Relaxed point defects in Ti2HfN2 (C2/m)

Each is one defect in a periodic cell, named by the atoms that it adds and removes. Nearby atoms may have rearranged, and its site needn't be the most stable one. Unless it was free, the lattice is the bulk crystal's, which may come from another functional.

One N vacancy (Hf12N23Ti24), relaxed in r2SCAN:
59
Lattice="-2.9938 6.6815 -5.922 -5.9877 0 -11.8439 -9.4265 0 -0.2904" pbc="T T T"
N -13.71 6.674 -17.904
N -17.412 6.68 -16.121
Ti -14.555 4.451 -15.023
N -9.841 4.424 -14.877
Ti -9.841 6.57 -14.877
N -11.723 2.227 -13.907
Hf -11.748 4.454 -13.896
N -11.697 6.68 -13.925
Hf -7.025 2.227 -13.779
N -6.993 4.458 -13.785
Ti -13.658 2.227 -13.143
Ti -8.924 4.434 -13.009
N -15.399 6.674 -12.142
Ti -10.748 2.227 -11.98
N -10.716 4.462 -11.982
Ti -6.066 0.01 -11.804
N -6.007 2.227 -11.838
Ti -6.066 4.444 -11.804
Ti -7.862 2.227 -10.968
Ti -12.485 0.029 -10.935
Ti -12.485 4.426 -10.935
N -14.418 4.456 -10.199
Hf -9.64 0.002 -10.083
N -9.694 2.227 -10.07
Hf -9.64 4.452 -10.083
N -9.696 6.677 -10.048
Hf -5.111 2.227 -9.843
N -11.561 0 -9.101
Ti -11.561 2.227 -9.101
N -11.561 4.454 -9.101
Ti -6.847 4.566 -8.956
Hf -8.584 2.227 -8.068
N -8.703 4.456 -8.003
N -3.999 6.677 -7.863
Hf -4.055 0.002 -7.829
N -4.001 2.227 -7.841
Hf -4.055 4.452 -7.829
Ti -10.637 0.029 -7.266
Ti -10.637 4.426 -7.266
Ti -5.833 2.227 -6.944
Ti -12.374 2.227 -6.221
N -12.405 4.462 -6.22
Ti -7.628 0.01 -6.107
N -7.688 2.227 -6.073
Ti -7.628 4.444 -6.107
Ti -9.464 2.227 -5.058
Ti -4.771 0.02 -4.902
Ti -4.771 4.434 -4.902
Hf -11.374 0 -4.305
N -11.398 2.227 -4.295
Hf -11.374 4.454 -4.305
Hf -6.669 2.227 -4.132
N -6.702 4.458 -4.126
Ti -8.567 0.003 -3.179
N -8.567 2.227 -3.179
N -3.854 0.03 -3.034
Ti -3.854 2.227 -3.034
Hf -5.76 0 -2.052
Ti -2.936 0.02 -1.165
